Orthorhombic RbK2H3 from first principles

RbK2H3 was built from CsNa2H3 (Immm; itself a constructed crystal) by replacing Cs by K, then replacing K by Rb, then replacing Na by K.

How was it computed?
The geometry is from r2SCAN (our DFT code, 500 eV cutoff) under symmetry constraints. Single-point runs followed with the hybrid HSE06 (our DFT code). Values from PBEsol (VASP) and the machine-learned potential PET-MAD-S 1.6 follow a separate relaxation.

Computing times, on virtual CPUs of a shared AMD EPYC server
Method | k-points | One run
r2SCAN (our DFT code) | 10×10×10 | 97 s on 1 CPU
r2SCAN (VASP) | 10×10×10 | not given
PBEsol (VASP) | 10×10×10 | not given
r2SCAN+D4 (our DFT code) | 10×10×10 | 2.7 min on 1 CPU
HSE06 (our DFT code) | 5×5×5 | 58 s on 2 CPUs
PET-MAD-S 1.6 | n/a | under 1 s on 1 CPU
One run is the wall time to compute the 6-atom cell from scratch, at fixed geometry with those k-points, plus any analysis of its bands, orbitals and charges, which differs between methods.

A machine-learned potential finds that this structure, once disturbed, distorts and gains at least 48 meV per atom.

What does the calculation predict?
Property | r2SCAN | HSE06 | PBEsol | PET-MAD-S 1.6
Band gap (eV) | 3.16 | 3.70 | 2.58 | n/a
Formation energy (eV/atom) | −0.222 | n/a | −0.153 | −0.215
Volume per atom (Å³) | 25.26 | n/a | 24.42 | 25.09
Bulk modulus (GPa) | n/a | n/a | 12 | 12
Harmonic-mean electron mass (m_e) | n/a | n/a | 0.513 | n/a
Harmonic-mean hole mass (m_e) | 2.04 | n/a | 1.82 | n/a

In r2SCAN the gap is nearly direct; the valence edge is mainly H s. The cohesive energies that follow leave out zero-point motion and spin-orbit coupling. Auxiliary-field quantum Monte Carlo (AFQMC, in our DFT code with VASP) gives a cohesive energy of 1.80 ± 0.05 eV/atom at the r2SCAN geometry, while PBEsol gives 1.76, r2SCAN gives 1.80, Hartree-Fock gives 1.23 and the RPA on Hartree-Fock's orbitals gives 1.69.

What is known of its stability?
At 0 K, PBEsol finds it unstable, with imaginary vibration at the zone centre (down to 275i cm⁻¹).

Where are the atoms?
{"space_group": "Immm (No. 71)", "abc_angstrom": [4.004, 5.41, 13.99], "angles": [90, 90, 90], "sites": [["H", "2c", 0, 0, 0.5], ["H", "4j", 0.5, 0, 0.1796], ["K", "4i", 0, 0, 0.3156], ["Rb", "2a", 0, 0, 0]]}

K has 5 H at 2.58 to 2.76 Å; Rb has 8 H at 3.21 to 3.37 Å.